Relaxed crystal structures

ZnSnP2 (Pmc21), relaxed in r2SCAN:
{"group": "Pmc2_1", "cell": {"a": 3.987, "b": 6.895, "c": 6.571}, "sites": [["Zn", "2a", 0, 0.3302, 0], ["Sn", "2b", 0.5, 0.8336, -0.0003], ["P", "2a", 0, 0.3487, 0.3627], ["P", "2b", 0.5, 0.8189, 0.3842]]}

Zn2Sn5P8 (P-42m), relaxed in r2SCAN:
{"group": "P-42m", "cell": {"a": 5.645, "c": 11.255}, "sites": [["Zn", "1b", 0.5, 0.5, 0.5], ["Zn", "1c", 0, 0, 0.5], ["Sn", "1d", 0.5, 0.5, 0], ["Sn", "4m", 0, 0.5, 0.2486], ["P", "4n", 0.221, 0.221, 0.1097], ["P", "4n", 0.2496, 0.2496, 0.6139]]}

ZnSnP2 (Cm), relaxed in r2SCAN:
{"group": "Cm", "cell": {"a": 32.729, "b": 4.005, "c": 6.915, "beta": 94.25}, "sites": [["Zn", "2a", 0, 0, 0], ["Zn", "2a", 0.102, 0, 0.6966], ["Zn", "2a", 0.2021, 0, 0.3964], ["Zn", "2a", 0.302, 0, 0.0944], ["Zn", "2a", 0.4026, 0, 0.8134], ["Sn", "2a", 0.5039, 0, 0.4938], ["Sn", "2a", 0.6023, 0, 0.196], ["Sn", "2a", 0.7022, 0, 0.8953], ["Sn", "2a", 0.8022, 0, 0.5973], ["Sn", "2a", 0.9017, 0, 0.2791], ["P", "2a", 0.029, 0, 0.6905], ["P", "2a", 0.1294, 0, 0.3876], ["P", "2a", 0.2293, 0, 0.0869], ["P", "2a", 0.3297, 0, 0.7863], ["P", "2a", 0.4259, 0, 0.4875], ["P", "2a", 0.5251, 0, 0.1522], ["P", "2a", 0.6248, 0, 0.8548], ["P", "2a", 0.7249, 0, 0.5544], ["P", "2a", 0.8245, 0, 0.2553], ["P", "2a", 0.9282, 0, 0.9535]]}

ZnSnP2 (Cm), relaxed in r2SCAN:
{"group": "Cm", "cell": {"a": 13.273, "b": 4.007, "c": 6.921, "beta": 100.17}, "sites": [["Zn", "2a", 0.995, 0, 0.003], ["Zn", "2a", 0.2514, 0, 0.7697], ["Sn", "2a", 0.5052, 0, 0.5024], ["Sn", "2a", 0.7499, 0, 0.2351], ["P", "2a", 0.0685, 0, 0.7095], ["P", "2a", 0.3099, 0, 0.4554], ["P", "2a", 0.557, 0, 0.1704], ["P", "2a", 0.8154, 0, 0.9223]]}

ZnSnP2 (Cm), relaxed in r2SCAN:
{"group": "Cm", "cell": {"a": 20.795, "b": 4.005, "c": 6.918, "beta": 109.61}, "sites": [["Zn", "2a", 0.997, 0, 0], ["Zn", "2a", 0.1668, 0, 0.8308], ["Zn", "2a", 0.3345, 0, 0.6836], ["Sn", "2a", 0.5034, 0, 0.4985], ["Sn", "2a", 0.6675, 0, 0.3337], ["Sn", "2a", 0.8333, 0, 0.1477], ["P", "2a", 0.0452, 0, 0.7287], ["P", "2a", 0.213, 0, 0.5597], ["P", "2a", 0.3733, 0, 0.3884], ["P", "2a", 0.5388, 0, 0.1855], ["P", "2a", 0.7045, 0, 0.0214], ["P", "2a", 0.8773, 0, 0.8575]]}

ZnGeP2 (P-4m2), relaxed in r2SCAN:
{"group": "P-4m2", "cell": {"a": 3.806, "c": 5.484}, "sites": [["Zn", "1a", 0, 0, 0], ["Ge", "1c", 0.5, 0.5, 0.5], ["P", "2g", 0, 0.5, 0.247]]}
